Relaxed structures: P213 CoSi(110) on Fd-3m LiGa(110)

1 cell of CoSi(110) on 1 of LiGa(110), with [001] along [1-10]; the film is strained by −0.8% and −0.8% in the plane and +0.8% along its normal. The learned potential PET-MAD placed the film on the substrate, for up to three pairs of terminations. DFT then relaxed up to 6 Å on each side of the interface, with the rest of the substrate held and the rest of the film rigid, and the same atoms of each slab alone.

The interface (16 Co, 12 Ga, 12 Li and 16 Si atoms), relaxed in r2SCAN+rVV10:
56
Lattice="4.341 0 0 0 6.1391 0 0 0 38.4" pbc="T T F"
Li 2.163 2.951 6.847
Li 4.335 4.726 6.865
Ga 2.168 0.076 7.115
Ga 4.339 1.467 7.114
Ga 4.338 3.091 9.239
Ga 2.167 4.584 9.234
Li 2.171 1.565 9.289
Li 4.339 6.113 9.29
Li 2.171 3.078 11.447
Li 4.34 4.599 11.449
Ga 0 1.542 11.459
Ga 2.171 6.133 11.458
Li 2.168 1.525 13.617
Li 4.333 6.134 13.628
Ga 4.335 3.088 13.667
Ga 2.167 4.604 13.652
Ga 4.326 1.482 15.823
Li 2.153 2.958 15.789
Li 4.338 4.703 15.821
Ga 2.165 0.099 15.852
Ga 2.223 4.542 17.731
Ga 0.008 3.133 17.848
Li 4.182 0.128 18.388
Li 2.175 1.81 18.443
Si 1.122 4.702 19.814
Si 0.201 2.092 20.218
Co 3.31 4.007 20.192
Co 2.318 1.628 20.957
Co 0.189 0.043 21.15
Si 2.433 5.636 21.74
Co 1.089 3.757 21.812
Si 3.23 3.125 22.362
Si 1.05 1.562 22.78
Co 3.275 0.931 23.366
Si 0.237 5.223 23.357
Co 2.359 4.654 23.989
Co 0.189 3.113 24.263
Co 1.101 0.684 24.908
Si 2.405 2.544 24.897
Si 3.226 0.04 25.501
Si 1.054 4.646 25.887
Si 0.239 2.151 26.465
Co 3.273 3.997 26.457
Co 2.36 1.581 27.098
Co 0.183 0.037 27.349
Co 1.103 3.768 27.995
Si 2.406 5.595 28.023
Si 3.223 3.138 28.6
Si 1.055 1.57 28.964
Co 3.274 0.919 29.479
Si 0.246 5.183 29.711
Co 2.376 4.672 30.222
Co 0.167 3.045 30.403
Co 1.125 0.702 31.045
Si 2.375 2.568 31.074
Si 3.275 0.165 31.623

The slab of Fd-3m LiGa(110) alone (12 Ga and 12 Li atoms), relaxed in r2SCAN+rVV10:
24
Lattice="4.341 0 0 0 6.1391 0 0 0 25.6" pbc="T T F"
Li 2.163 2.951 7.093
Li 4.335 4.726 7.11
Ga 2.168 0.076 7.36
Ga 4.339 1.467 7.359
Li 2.171 1.565 9.534
Ga 4.338 3.091 9.484
Ga 2.167 4.584 9.479
Li 4.339 6.113 9.535
Ga 0 1.542 11.704
Li 2.171 3.078 11.693
Li 4.34 4.599 11.694
Ga 2.171 6.133 11.703
Li 4.337 0.015 13.922
Li 2.166 1.523 13.924
Ga 4.337 3.07 13.906
Ga 2.167 4.606 13.907
Li 2.166 3.024 16.107
Li 4.336 4.653 16.1
Ga 2.166 0.037 16.189
Ga 4.336 1.503 16.184
Ga 4.334 3.153 18.25
Ga 2.164 4.527 18.254
Li 2.163 1.688 18.649
Li 4.334 5.998 18.625

The strained slab of P213 CoSi(110) alone (16 Co and 16 Si atoms), relaxed in r2SCAN+rVV10:
32
Lattice="4.341 0 0 0 6.1391 0 0 0 25.6" pbc="T T F"
Si 1.099 4.507 6.815
Si 0.188 2.091 7.349
Co 3.287 3.969 7.416
Co 2.315 1.631 8.049
Co 0.19 6.133 8.218
Si 2.412 5.632 8.772
Co 1.096 3.753 8.973
Si 3.221 3.097 9.5
Si 1.041 1.535 9.866
Si 0.221 5.212 10.447
Co 3.263 0.909 10.47
Co 2.341 4.635 11.114
Co 0.187 3.09 11.378
Co 1.092 0.672 12.004
Si 2.401 2.524 12.01
Si 3.217 0.026 12.611
Si 1.045 4.632 12.998
Si 0.23 2.136 13.575
Co 3.264 3.983 13.567
Co 2.35 1.567 14.208
Co 0.174 0.023 14.46
Co 1.093 3.753 15.106
Si 2.397 5.58 15.133
Si 3.213 3.124 15.71
Si 1.045 1.556 16.074
Co 3.265 0.904 16.589
Si 0.236 5.168 16.821
Co 2.366 4.658 17.333
Co 0.157 3.031 17.513
Co 1.116 0.687 18.156
Si 2.366 2.554 18.184
Si 3.266 0.15 18.733
